Relaxed structures from a DFT study of the reaction O-H* + HfCl4 → O-HfCl3* + HCl (first ligand exchange) on Si0.5Ge0.5(100), with OH on each dimer's Si and H on its Ge, on alternate sides of the row

They can include metastable forms and reference structures, such as a clean host or a free molecule. Learned potentials proposed many of the starting structures, and made any amorphous part.

A slab (Ge28H24O4Si28), relaxed in r2SCAN+rVV10 with the first 32 atoms held:
84
Lattice="11.0667 0 0 0 11.0667 0 0 0 27.5" pbc="T T F"
H 3.598 0.842 6.015
H 9.121 0.841 6.005
H 4.704 1.916 6.021
H 10.257 1.954 6.036
H 0.807 3.582 6.037
H 6.372 3.599 6.017
H 1.93 4.685 6.029
H 7.483 4.721 6.046
H 9.133 6.326 6.044
H 3.584 6.371 6
H 4.724 7.489 6.036
H 10.237 7.505 6.044
H 0.831 9.102 6.049
H 6.342 9.119 6.042
H 1.928 10.234 6.017
H 7.467 10.225 6.018
Ge 2.767 0 6.959
Ge 8.3 0 6.959
Si 0 2.767 6.959
Ge 5.533 2.767 6.959
Ge 2.767 5.533 6.959
Si 8.3 5.533 6.959
Si 0 8.3 6.959
Si 5.533 8.3 6.959
Si 1.383 1.383 8.343
Ge 6.917 1.383 8.343
Si 4.15 4.15 8.343
Ge 9.683 4.15 8.343
Si 1.383 6.917 8.343
Si 6.917 6.917 8.343
Ge 4.15 9.683 8.343
Ge 9.683 9.683 8.343
Si 2.723 2.809 9.675
Si 0.047 5.517 9.702
Ge 5.538 5.529 9.721
Ge 2.755 8.275 9.742
Si 8.256 8.305 9.688
Si 5.546 11.052 9.714
Ge 0.002 0.042 9.761
Ge 8.334 2.738 9.786
Ge 4.115 1.389 10.989
Ge 9.662 6.904 10.99
Si 1.365 4.132 11.13
Si 6.936 4.158 11.064
Si 1.399 9.697 11.06
Si 9.718 1.395 11.225
Ge 4.167 6.915 11.216
Ge 6.904 9.672 11.165
Ge 5.531 2.779 12.377
Si 8.285 5.538 12.362
Ge 11.05 8.327 12.373
Si 2.772 11.052 12.361
Si 0.037 2.765 12.57
Ge 2.729 5.493 12.609
Si 5.54 8.305 12.63
Ge 8.339 11.063 12.631
Si 1.452 1.29 13.812
Si 6.986 6.842 13.834
Si 4.084 9.759 13.838
Ge 6.831 1.433 13.935
Ge 9.637 4.225 13.855
Ge 1.292 6.983 13.928
Si 9.764 9.613 13.919
Ge 4.212 4.083 13.958
Si 5.005 0.431 15.114
Ge 3.261 2.164 15.136
Si 6.044 5.093 15.12
Si 10.536 6.027 15.136
Ge 8.801 7.771 15.114
Ge 2.254 8.886 15.12
Si 0.486 10.608 15.078
Ge 7.766 3.332 15.156
H 2.826 2.493 16.579
H 8.17 2.986 16.602
O 5.574 5.543 16.646
H 8.371 8.127 16.55
H 2.65 8.54 16.567
O 5.376 10.94 16.633
O 0.009 11.054 16.604
O 10.886 5.489 16.665
H 0.58 0.607 17.066
H 6.128 6.189 17.093
H 5.914 0.449 17.183
H 0.346 6.071 17.219

A slab (Cl4Ge28H24HfO4Si28), relaxed in r2SCAN+rVV10 with the first 32 atoms held:
89
Lattice="11.0667 0 0 0 11.0667 0 0 0 27.5" pbc="T T F"
H 3.598 0.842 6.015
H 9.121 0.841 6.005
H 4.704 1.916 6.021
H 10.257 1.954 6.036
H 0.807 3.582 6.037
H 6.372 3.599 6.016
H 1.93 4.685 6.029
H 7.483 4.721 6.046
H 9.133 6.326 6.044
H 3.584 6.371 6
H 4.724 7.489 6.036
H 10.237 7.505 6.044
H 0.831 9.102 6.049
H 6.342 9.119 6.042
H 1.928 10.234 6.016
H 7.467 10.225 6.018
Ge 2.767 0 6.959
Ge 8.3 0 6.959
Si 0 2.767 6.959
Ge 5.533 2.767 6.959
Ge 2.767 5.533 6.959
Si 8.3 5.533 6.959
Si 0 8.3 6.959
Si 5.533 8.3 6.959
Si 1.383 1.383 8.343
Ge 6.917 1.383 8.343
Si 4.15 4.15 8.343
Ge 9.683 4.15 8.343
Si 1.383 6.917 8.343
Si 6.917 6.917 8.343
Ge 4.15 9.683 8.343
Ge 9.683 9.683 8.343
Si 2.727 2.811 9.675
Si 0.05 5.517 9.704
Ge 5.53 5.531 9.72
Ge 2.753 8.274 9.742
Si 8.259 8.307 9.686
Si 5.547 11.053 9.716
Ge 0.003 0.036 9.761
Ge 8.334 2.737 9.784
Ge 4.119 1.394 10.992
Ge 9.668 6.91 10.989
Si 1.376 4.138 11.133
Si 6.926 4.153 11.054
Si 1.397 9.691 11.066
Si 9.719 1.393 11.22
Ge 4.154 6.911 11.221
Ge 6.906 9.67 11.162
Si 8.262 5.551 12.334
Ge 5.534 2.782 12.39
Ge 11.057 8.318 12.395
Si 2.768 11.06 12.355
Si 0.051 2.76 12.554
Ge 2.736 5.484 12.642
Si 5.532 8.304 12.62
Ge 8.347 11.057 12.627
Si 1.46 1.298 13.817
Ge 9.632 4.229 13.793
Si 6.965 6.836 13.825
Si 4.087 9.768 13.818
Ge 6.839 1.419 13.936
Si 9.777 9.624 13.927
Ge 4.229 4.079 13.996
Ge 1.314 6.991 13.978
Si 5.004 0.424 15.118
Ge 7.799 3.32 15.13
Si 10.468 6.066 15.065
Ge 8.749 7.806 15.102
Ge 2.272 8.918 15.135
Si 0.502 10.632 15.097
Ge 3.266 2.155 15.153
Si 6.096 5.073 15.152
H 8.317 8.121 16.536
O 0.16 0.159 16.601
H 2.837 2.454 16.595
H 8.253 3.011 16.575
H 2.715 8.603 16.57
O 5.361 10.895 16.62
O 5.908 5.453 16.744
O 10.733 5.486 16.678
H 10.184 4.721 16.908
H 5.05 5.772 17.046
Cl 2.702 5.495 17.053
H 5.679 0.443 17.286
H 0.001 10.578 17.296
Cl 10.985 8.202 18.132
Hf 0.915 6.098 18.462
Cl 10.732 4.377 19.429
Cl 2.195 6.654 20.317

A slab (Cl4Ge28H24HfO4Si28), relaxed in r2SCAN+rVV10 with the first 32 atoms held:
89
Lattice="11.0667 0 0 0 11.0667 0 0 0 27.5" pbc="T T F"
H 3.598 0.842 6.015
H 9.121 0.841 6.005
H 4.704 1.916 6.021
H 10.257 1.954 6.036
H 0.807 3.582 6.037
H 6.372 3.599 6.016
H 1.93 4.685 6.029
H 7.483 4.721 6.046
H 9.133 6.326 6.044
H 3.584 6.371 6
H 4.724 7.489 6.036
H 10.237 7.505 6.044
H 0.831 9.102 6.049
H 6.342 9.119 6.042
H 1.928 10.234 6.016
H 7.467 10.225 6.018
Ge 2.767 0 6.959
Ge 8.3 0 6.959
Si 0 2.767 6.959
Ge 5.533 2.767 6.959
Ge 2.767 5.533 6.959
Si 8.3 5.533 6.959
Si 0 8.3 6.959
Si 5.533 8.3 6.959
Si 1.383 1.383 8.343
Ge 6.917 1.383 8.343
Si 4.15 4.15 8.343
Ge 9.683 4.15 8.343
Si 1.383 6.917 8.343
Si 6.917 6.917 8.343
Ge 4.15 9.683 8.343
Ge 9.683 9.683 8.343
Si 2.723 2.809 9.673
Si 0.047 5.517 9.703
Ge 5.535 5.531 9.721
Ge 2.755 8.276 9.742
Si 8.257 8.305 9.688
Si 5.548 11.049 9.714
Ge 0.001 0.041 9.761
Ge 8.335 2.737 9.786
Ge 4.116 1.388 10.983
Ge 9.663 6.905 10.992
Si 1.365 4.132 11.13
Si 6.933 4.156 11.06
Si 1.4 9.699 11.061
Si 9.715 1.392 11.227
Ge 4.166 6.918 11.219
Ge 6.907 9.67 11.167
Ge 5.534 2.772 12.37
Si 8.272 5.544 12.358
Ge 11.053 8.328 12.378
Si 2.772 11.059 12.358
Si 0.04 2.761 12.568
Ge 2.731 5.489 12.609
Si 5.541 8.308 12.634
Ge 8.34 11.058 12.639
Si 1.458 1.294 13.817
Ge 9.625 4.219 13.841
Si 6.974 6.833 13.846
Si 4.085 9.768 13.83
Ge 6.828 1.431 13.937
Ge 4.217 4.076 13.946
Ge 1.316 6.997 13.937
Si 9.785 9.621 13.929
Si 4.996 0.437 15.122
Ge 3.257 2.178 15.145
Si 6.031 5.081 15.135
Si 10.506 6.068 15.077
Ge 8.773 7.798 15.121
Ge 2.278 8.893 15.139
Si 0.513 10.623 15.102
Ge 7.764 3.327 15.161
O 0.157 0.174 16.593
H 2.821 2.532 16.577
H 8.199 2.952 16.588
O 5.495 5.505 16.637
H 8.348 8.148 16.553
H 2.725 8.53 16.559
O 5.355 10.921 16.629
H 0.411 4.77 16.71
O 10.897 5.546 16.683
H 5.684 0.475 17.284
H 6.154 5.791 17.279
H 10.987 10.612 17.283
Cl 0.066 8.267 18.133
Cl 8.282 5.518 18.457
Hf 10.514 6.114 18.85
Cl 1.011 4.378 19.092
Cl 10.325 6.613 21.106

A slab (Cl4Ge28H24HfO4Si28), relaxed in r2SCAN+rVV10 with the first 32 atoms held:
89
Lattice="11.0667 0 0 0 11.0667 0 0 0 27.5" pbc="T T F"
H 3.598 0.842 6.015
H 9.121 0.841 6.005
H 4.704 1.916 6.021
H 10.257 1.954 6.036
H 0.807 3.582 6.037
H 6.372 3.599 6.016
H 1.93 4.685 6.029
H 7.483 4.721 6.046
H 9.133 6.326 6.044
H 3.584 6.371 6
H 4.724 7.489 6.036
H 10.237 7.505 6.044
H 0.831 9.102 6.049
H 6.342 9.119 6.042
H 1.928 10.234 6.016
H 7.467 10.225 6.018
Ge 2.767 0 6.959
Ge 8.3 0 6.959
Si 0 2.767 6.959
Ge 5.533 2.767 6.959
Ge 2.767 5.533 6.959
Si 8.3 5.533 6.959
Si 0 8.3 6.959
Si 5.533 8.3 6.959
Si 1.383 1.383 8.343
Ge 6.917 1.383 8.343
Si 4.15 4.15 8.343
Ge 9.683 4.15 8.343
Si 1.383 6.917 8.343
Si 6.917 6.917 8.343
Ge 4.15 9.683 8.343
Ge 9.683 9.683 8.343
Si 2.72 2.804 9.675
Si 0.046 5.51 9.704
Ge 5.545 5.526 9.722
Ge 2.757 8.277 9.739
Si 8.254 8.302 9.686
Si 5.542 11.05 9.716
Ge 0 0.052 9.759
Ge 8.338 2.742 9.788
Ge 4.105 1.382 10.994
Ge 9.653 6.892 10.987
Si 1.405 9.712 11.048
Si 1.355 4.116 11.135
Si 6.947 4.16 11.073
Si 9.725 1.408 11.233
Ge 4.169 6.913 11.21
Ge 6.905 9.67 11.161
Ge 11.041 8.343 12.329
Ge 5.53 2.775 12.362
Si 8.288 5.539 12.393
Si 2.758 11.058 12.384
Ge 8.343 0.002 12.614
Si 0.043 2.759 12.615
Ge 2.734 5.473 12.585
Si 5.541 8.3 12.626
Si 4.089 9.75 13.832
Si 1.454 1.281 13.88
Ge 6.827 1.424 13.915
Ge 4.21 4.072 13.942
Ge 9.632 4.219 13.919
Si 6.97 6.842 13.854
Ge 1.302 6.995 13.854
Si 9.781 9.627 13.884
Si 5.017 0.417 15.112
Si 6.013 5.088 15.131
Si 10.52 6.13 15.068
Ge 8.769 7.834 15.098
Ge 2.269 8.85 15.104
Si 0.503 10.552 15.115
Ge 3.294 2.161 15.154
Ge 7.722 3.322 15.163
H 8.399 8.211 16.535
H 2.643 8.449 16.542
H 2.937 2.507 16.605
H 8.074 2.932 16.609
O 5.481 5.492 16.64
O 5.393 10.905 16.615
O 0.003 5.877 16.696
O 0.122 10.79 16.699
H 0.768 6.43 16.916
H 0.031 0.625 17.03
Cl 0.037 2.882 17.024
H 5.783 0.446 17.249
H 6.148 5.735 17.292
Cl 8.421 5.642 18.301
Hf 10.532 4.631 18.5
Cl 1.203 5.886 19.421
Cl 10.069 3.286 20.335

A slab (Cl4Ge28H24HfO4Si28), relaxed in r2SCAN+rVV10 with the first 32 atoms held:
89
Lattice="11.0667 0 0 0 11.0667 0 0 0 27.5" pbc="T T F"
H 3.598 0.842 6.015
H 9.121 0.841 6.006
H 4.704 1.916 6.021
H 10.257 1.954 6.036
H 0.807 3.582 6.037
H 6.372 3.599 6.017
H 1.93 4.685 6.029
H 7.483 4.721 6.046
H 9.133 6.326 6.044
H 3.584 6.371 6
H 4.724 7.488 6.036
H 10.237 7.505 6.044
H 0.831 9.102 6.049
H 6.342 9.119 6.042
H 1.928 10.234 6.017
H 7.467 10.225 6.018
Ge 2.767 0 6.959
Ge 8.3 0 6.959
Si 0 2.767 6.959
Ge 5.533 2.767 6.959
Ge 2.767 5.533 6.959
Si 8.3 5.533 6.959
Si 0 8.3 6.959
Si 5.533 8.3 6.959
Si 1.383 1.383 8.343
Ge 6.917 1.383 8.343
Si 4.15 4.15 8.343
Ge 9.683 4.15 8.343
Si 1.383 6.917 8.343
Si 6.917 6.917 8.343
Ge 4.15 9.683 8.343
Ge 9.683 9.683 8.343
Si 2.72 2.809 9.674
Si 0.05 5.512 9.703
Ge 5.538 5.528 9.721
Ge 2.754 8.276 9.741
Si 8.259 8.303 9.685
Si 5.542 11.055 9.716
Ge 0.001 0.043 9.762
Ge 8.336 2.739 9.786
Ge 4.108 1.394 10.994
Ge 9.667 6.901 10.986
Si 1.361 4.123 11.138
Si 6.937 4.156 11.064
Si 1.402 9.701 11.061
Si 9.725 1.404 11.228
Ge 4.156 6.907 11.213
Ge 6.908 9.673 11.154
Si 2.758 0 12.37
Ge 5.53 2.783 12.379
Si 8.29 5.537 12.358
Ge 11.058 8.321 12.369
Ge 8.344 0 12.615
Si 0.043 2.761 12.599
Ge 2.73 5.472 12.616
Si 5.534 8.305 12.604
Si 6.969 6.843 13.805
Si 4.098 9.765 13.808
Si 1.451 1.287 13.865
Ge 6.84 1.43 13.921
Ge 9.625 4.218 13.88
Ge 1.311 6.974 13.936
Si 9.788 9.639 13.897
Ge 4.219 4.083 13.979
Si 5.036 0.422 15.103
Ge 3.294 2.145 15.147
Si 6.064 5.112 15.124
Si 10.47 6.114 15.078
Ge 8.749 7.835 15.064
Ge 2.292 8.872 15.095
Si 0.527 10.556 15.112
Ge 7.735 3.328 15.154
H 8.39 8.128 16.533
H 2.696 8.571 16.547
H 2.918 2.455 16.606
H 8.084 2.993 16.608
O 5.548 11.051 16.614
O 5.837 5.677 16.657
O 0.22 10.773 16.716
O 10.719 5.835 16.78
H 0.063 0.601 17.04
Cl 10.933 2.821 16.979
H 5.07 5.365 17.148
Cl 2.702 5.623 17.117
H 4.932 10.571 17.174
H 10.153 6.402 17.323
Hf 0.901 4.56 18.173
Cl 2.113 3.237 19.651
Cl 10.737 5.765 19.751

A slab (Ge28H24O4Si28), relaxed in r2SCAN+rVV10 with the first 32 atoms held:
84
Lattice="11.0667 0 0 0 11.0667 0 0 0 27.5" pbc="T T F"
H 3.598 0.842 6.015
H 9.121 0.841 6.006
H 4.704 1.916 6.021
H 10.257 1.954 6.036
H 0.807 3.582 6.037
H 6.372 3.599 6.017
H 1.93 4.685 6.029
H 7.483 4.721 6.046
H 9.133 6.326 6.044
H 3.584 6.371 6
H 4.724 7.488 6.036
H 10.237 7.505 6.044
H 0.831 9.102 6.049
H 6.342 9.119 6.042
H 1.928 10.234 6.017
H 7.467 10.225 6.018
Ge 2.767 0 6.959
Ge 8.3 0 6.959
Si 0 2.767 6.959
Ge 5.533 2.767 6.959
Ge 2.767 5.533 6.959
Si 8.3 5.533 6.959
Si 0 8.3 6.959
Si 5.533 8.3 6.959
Si 1.383 1.383 8.343
Ge 6.917 1.383 8.343
Si 4.15 4.15 8.343
Ge 9.683 4.15 8.343
Si 1.383 6.917 8.343
Si 6.917 6.917 8.343
Ge 4.15 9.683 8.343
Ge 9.683 9.683 8.343
Si 2.723 2.809 9.674
Si 0.047 5.517 9.703
Ge 5.537 5.53 9.721
Ge 2.755 8.275 9.742
Si 8.257 8.305 9.688
Si 5.547 11.051 9.715
Ge 0.002 0.04 9.76
Ge 8.334 2.738 9.787
Ge 4.117 1.389 10.989
Ge 9.663 6.906 10.991
Si 1.365 4.132 11.13
Si 6.936 4.159 11.063
Si 1.398 9.696 11.059
Si 9.718 1.394 11.223
Ge 4.164 6.914 11.218
Ge 6.905 9.67 11.166
Ge 5.531 2.781 12.378
Si 8.279 5.543 12.361
Ge 11.053 8.326 12.377
Si 2.771 11.055 12.358
Si 0.036 2.764 12.568
Ge 2.728 5.49 12.613
Si 5.539 8.303 12.631
Ge 8.343 11.059 12.631
Si 1.453 1.29 13.811
Ge 9.646 4.238 13.846
Si 6.984 6.843 13.843
Si 4.083 9.761 13.832
Ge 6.831 1.427 13.933
Ge 1.297 6.985 13.935
Si 9.767 9.609 13.922
Ge 4.219 4.09 13.965
Si 5.003 0.429 15.113
Ge 3.263 2.167 15.134
Ge 7.783 3.321 15.145
Si 6.076 5.076 15.135
Si 10.542 6.046 15.142
Ge 8.794 7.775 15.123
Ge 2.259 8.888 15.124
Si 0.488 10.608 15.08
H 2.828 2.49 16.578
H 8.185 2.99 16.597
H 8.372 8.139 16.555
H 2.666 8.542 16.567
O 5.368 10.929 16.63
O 0.008 11.062 16.603
O 5.804 5.448 16.728
O 11.023 5.632 16.673
H 5.231 6.197 16.913
H 0.642 0.507 17.113
H 5.903 0.433 17.188
H 10.363 5.231 17.246

A slab (Cl3Ge28H23HfO4Si28), relaxed in r2SCAN+rVV10 with the first 32 atoms held:
87
Lattice="11.0667 0 0 0 11.0667 0 0 0 27.5" pbc="T T F"
H 3.598 0.842 6.015
H 9.121 0.841 6.005
H 4.704 1.916 6.021
H 10.257 1.954 6.036
H 0.807 3.582 6.037
H 6.372 3.599 6.016
H 1.93 4.685 6.029
H 7.483 4.721 6.046
H 9.133 6.326 6.044
H 3.584 6.371 6
H 4.724 7.489 6.036
H 10.237 7.505 6.044
H 0.831 9.102 6.049
H 6.342 9.119 6.042
H 1.928 10.234 6.016
H 7.467 10.225 6.018
Ge 2.767 0 6.959
Ge 8.3 0 6.959
Si 0 2.767 6.959
Ge 5.533 2.767 6.959
Ge 2.767 5.533 6.959
Si 8.3 5.533 6.959
Si 0 8.3 6.959
Si 5.533 8.3 6.959
Si 1.383 1.383 8.343
Ge 6.917 1.383 8.343
Si 4.15 4.15 8.343
Ge 9.683 4.15 8.343
Si 1.383 6.917 8.343
Si 6.917 6.917 8.343
Ge 4.15 9.683 8.343
Ge 9.683 9.683 8.343
Si 2.725 2.807 9.675
Si 0.048 5.516 9.702
Ge 5.537 5.53 9.72
Ge 2.757 8.276 9.742
Si 8.255 8.306 9.688
Si 5.545 11.051 9.717
Ge 0.002 0.042 9.759
Ge 8.334 2.738 9.787
Ge 4.115 1.388 10.995
Ge 9.661 6.902 10.986
Si 1.366 4.131 11.129
Si 6.933 4.158 11.063
Si 1.401 9.7 11.057
Si 9.717 1.393 11.224
Ge 4.169 6.917 11.217
Ge 6.903 9.67 11.167
Ge 5.535 2.777 12.381
Si 8.276 5.544 12.358
Ge 11.052 8.327 12.363
Si 2.769 11.053 12.368
Si 0.04 2.761 12.567
Ge 2.734 5.49 12.606
Si 5.54 8.305 12.638
Ge 8.34 11.059 12.632
Si 1.448 1.29 13.823
Ge 9.634 4.222 13.838
Si 6.985 6.84 13.847
Si 4.081 9.759 13.844
Ge 6.836 1.43 13.942
Ge 1.307 6.994 13.917
Si 9.772 9.607 13.911
Ge 4.219 4.089 13.961
Si 5.007 0.43 15.122
Ge 3.264 2.169 15.136
Si 6.058 5.09 15.141
Si 10.525 6.056 15.085
Ge 8.79 7.785 15.124
Ge 2.253 8.891 15.134
Si 0.477 10.608 15.089
Ge 7.775 3.331 15.157
H 2.833 2.504 16.58
H 8.195 2.992 16.601
O 10.936 5.588 16.632
H 8.397 8.128 16.566
H 2.651 8.526 16.574
O 5.364 10.934 16.637
O 11.037 11.029 16.604
O 5.755 5.555 16.694
H 4.855 5.489 17.029
H 0.411 0.692 17.05
H 5.892 0.429 17.209
Hf 0.533 5.017 18.293
Cl 2.825 5.448 18.343
Cl 0.124 2.734 18.516
Cl 10.52 6.202 19.955

A slab (Cl3Ge28H23HfO4Si28), relaxed in r2SCAN+rVV10 with the first 32 atoms held:
87
Lattice="11.0667 0 0 0 11.0667 0 0 0 27.5" pbc="T T F"
H 3.598 0.842 6.015
H 9.121 0.841 6.005
H 4.704 1.916 6.021
H 10.257 1.954 6.036
H 0.807 3.582 6.037
H 6.372 3.599 6.016
H 1.93 4.685 6.029
H 7.483 4.721 6.046
H 9.133 6.326 6.044
H 3.584 6.371 6
H 4.724 7.489 6.036
H 10.237 7.505 6.044
H 0.831 9.102 6.049
H 6.342 9.119 6.042
H 1.928 10.234 6.016
H 7.467 10.225 6.018
Ge 2.767 0 6.959
Ge 8.3 0 6.959
Si 0 2.767 6.959
Ge 5.533 2.767 6.959
Ge 2.767 5.533 6.959
Si 8.3 5.533 6.959
Si 0 8.3 6.959
Si 5.533 8.3 6.959
Si 1.383 1.383 8.343
Ge 6.917 1.383 8.343
Si 4.15 4.15 8.343
Ge 9.683 4.15 8.343
Si 1.383 6.917 8.343
Si 6.917 6.917 8.343
Ge 4.15 9.683 8.343
Ge 9.683 9.683 8.343
Si 2.725 2.808 9.675
Si 0.048 5.516 9.703
Ge 5.534 5.531 9.72
Ge 2.756 8.276 9.741
Si 8.256 8.306 9.688
Si 5.545 11.051 9.716
Ge 0.003 0.04 9.76
Ge 8.334 2.739 9.785
Ge 4.114 1.387 10.995
Ge 9.661 6.904 10.988
Si 1.37 4.133 11.131
Si 6.93 4.157 11.059
Si 1.4 9.697 11.06
Si 9.719 1.394 11.221
Ge 4.166 6.917 11.218
Ge 6.902 9.669 11.167
Ge 5.535 2.777 12.381
Si 8.269 5.545 12.353
Ge 11.057 8.32 12.371
Si 2.768 11.054 12.368
Si 0.044 2.76 12.562
Ge 2.735 5.492 12.615
Si 5.535 8.306 12.637
Ge 8.34 11.061 12.626
Si 1.452 1.293 13.824
Ge 9.638 4.227 13.821
Si 6.975 6.838 13.846
Si 4.079 9.762 13.844
Ge 6.835 1.427 13.939
Ge 1.314 6.994 13.939
Si 9.775 9.616 13.905
Ge 4.221 4.084 13.964
Si 5.003 0.432 15.123
Ge 3.264 2.172 15.144
Ge 7.787 3.329 15.143
Si 6.054 5.079 15.142
Si 10.514 6.058 15.081
Ge 8.788 7.792 15.101
Ge 2.256 8.898 15.145
Si 0.478 10.613 15.09
H 2.831 2.507 16.584
H 8.224 2.986 16.585
H 8.402 8.121 16.553
H 2.657 8.538 16.583
O 5.363 10.926 16.635
O 11.024 11.042 16.599
O 5.58 5.483 16.672
O 10.815 5.583 16.652
H 0.417 0.684 17.06
H 5.827 0.449 17.235
H 6.269 5.725 17.3
Hf 10.534 5.013 18.421
Cl 0.003 2.752 18.589
Cl 8.289 5.401 18.925
Cl 0.821 6.271 19.808

A slab (Cl3Ge28H23HfO4Si28), relaxed in r2SCAN+rVV10 with the first 32 atoms held:
87
Lattice="11.0667 0 0 0 11.0667 0 0 0 27.5" pbc="T T F"
H 3.598 0.842 6.015
H 9.121 0.841 6.005
H 4.704 1.916 6.021
H 10.257 1.954 6.036
H 0.807 3.582 6.037
H 6.372 3.599 6.017
H 1.93 4.685 6.029
H 7.483 4.721 6.046
H 9.133 6.326 6.044
H 3.584 6.371 6
H 4.724 7.489 6.036
H 10.237 7.505 6.044
H 0.831 9.102 6.049
H 6.342 9.119 6.042
H 1.928 10.234 6.017
H 7.467 10.225 6.018
Ge 2.767 0 6.959
Ge 8.3 0 6.959
Si 0 2.767 6.959
Ge 5.533 2.767 6.959
Ge 2.767 5.533 6.959
Si 8.3 5.533 6.959
Si 0 8.3 6.959
Si 5.533 8.3 6.959
Si 1.383 1.383 8.343
Ge 6.917 1.383 8.343
Si 4.15 4.15 8.343
Ge 9.683 4.15 8.343
Si 1.383 6.917 8.343
Si 6.917 6.917 8.343
Ge 4.15 9.683 8.343
Ge 9.683 9.683 8.343
Si 2.724 2.806 9.676
Si 0.048 5.516 9.702
Ge 5.539 5.528 9.72
Ge 2.756 8.275 9.741
Si 8.255 8.306 9.688
Si 5.546 11.052 9.717
Ge 0.001 0.044 9.758
Ge 8.333 2.738 9.787
Ge 4.116 1.389 10.995
Ge 9.662 6.904 10.987
Si 1.363 4.128 11.13
Si 6.936 4.158 11.065
Si 1.402 9.702 11.053
Si 9.718 1.395 11.225
Ge 4.169 6.915 11.215
Ge 6.904 9.671 11.167
Ge 5.533 2.779 12.383
Si 8.283 5.54 12.361
Ge 11.049 8.336 12.361
Si 2.769 11.052 12.366
Si 0.039 2.758 12.574
Ge 2.733 5.487 12.601
Si 5.539 8.303 12.634
Ge 8.339 11.064 12.632
Si 1.449 1.282 13.825
Si 6.986 6.84 13.838
Si 4.084 9.757 13.841
Ge 6.834 1.433 13.942
Ge 9.631 4.217 13.853
Ge 1.301 6.989 13.903
Si 9.769 9.613 13.915
Ge 4.214 4.087 13.964
Si 5.006 0.429 15.119
Ge 3.261 2.163 15.137
Si 6.046 5.106 15.136
Si 10.523 6.06 15.084
Ge 8.787 7.787 15.117
Ge 2.26 8.873 15.128
Si 0.486 10.593 15.094
Ge 7.762 3.335 15.166
H 2.827 2.489 16.58
H 8.185 2.989 16.606
O 10.95 5.657 16.645
H 8.395 8.124 16.561
H 2.663 8.5 16.567
O 5.363 10.939 16.638
O 11.044 11.021 16.612
O 5.717 5.655 16.657
H 4.885 5.404 17.071
H 5.943 0.41 17.183
H 0.646 0.216 17.25
Cl 2.834 5.251 18.361
Hf 0.57 5.828 18.389
Cl 0.291 8.038 19.017
Cl 10.465 4.392 19.776

A slab (Cl3Ge28H23HfO4Si28), relaxed in r2SCAN+rVV10 with the first 32 atoms held:
87
Lattice="11.0667 0 0 0 11.0667 0 0 0 27.5" pbc="T T F"
H 3.598 0.842 6.015
H 9.121 0.841 6.006
H 4.704 1.916 6.021
H 10.257 1.954 6.036
H 0.807 3.582 6.037
H 6.372 3.599 6.017
H 1.93 4.685 6.029
H 7.483 4.721 6.046
H 9.133 6.326 6.044
H 3.584 6.371 6
H 4.724 7.488 6.036
H 10.237 7.505 6.044
H 0.831 9.102 6.049
H 6.342 9.119 6.042
H 1.928 10.234 6.017
H 7.467 10.225 6.018
Ge 2.767 0 6.959
Ge 8.3 0 6.959
Si 0 2.767 6.959
Ge 5.533 2.767 6.959
Ge 2.767 5.533 6.959
Si 8.3 5.533 6.959
Si 0 8.3 6.959
Si 5.533 8.3 6.959
Si 1.383 1.383 8.343
Ge 6.917 1.383 8.343
Si 4.15 4.15 8.343
Ge 9.683 4.15 8.343
Si 1.383 6.917 8.343
Si 6.917 6.917 8.343
Ge 4.15 9.683 8.343
Ge 9.683 9.683 8.343
Si 2.725 2.807 9.674
Si 0.047 5.516 9.702
Ge 5.536 5.53 9.72
Ge 2.756 8.276 9.742
Si 8.255 8.306 9.688
Si 5.546 11.05 9.717
Ge 0.001 0.042 9.759
Ge 8.334 2.738 9.787
Ge 4.115 1.388 10.993
Ge 9.66 6.902 10.987
Si 1.368 4.132 11.129
Si 6.933 4.158 11.062
Si 1.4 9.7 11.057
Si 9.717 1.393 11.223
Ge 4.169 6.917 11.218
Ge 6.903 9.669 11.168
Ge 5.534 2.777 12.38
Si 8.272 5.545 12.359
Ge 11.052 8.327 12.363
Si 2.768 11.054 12.366
Si 0.041 2.761 12.564
Ge 2.736 5.49 12.608
Si 5.539 8.303 12.639
Ge 8.34 11.059 12.631
Si 1.449 1.292 13.822
Ge 9.637 4.224 13.832
Si 4.081 9.761 13.841
Ge 6.834 1.428 13.939
Si 6.98 6.838 13.853
Ge 1.307 6.994 13.918
Si 9.771 9.608 13.91
Ge 4.223 4.09 13.965
Si 5.003 0.431 15.121
Ge 3.264 2.171 15.136
Si 6.075 5.068 15.147
Si 10.522 6.056 15.084
Ge 8.79 7.786 15.122
Ge 2.252 8.894 15.131
Si 0.476 10.611 15.087
Ge 7.79 3.319 15.153
H 2.834 2.506 16.579
H 8.208 2.984 16.597
O 10.927 5.585 16.631
H 8.4 8.128 16.565
H 2.653 8.531 16.571
O 5.358 10.926 16.634
O 11.036 11.037 16.601
O 5.805 5.429 16.735
H 4.953 5.8 16.985
H 0.42 0.691 17.051
H 5.833 0.443 17.231
Hf 0.548 5.043 18.293
Cl 2.82 5.559 18.316
Cl 0.219 2.748 18.527
Cl 10.502 6.199 19.954
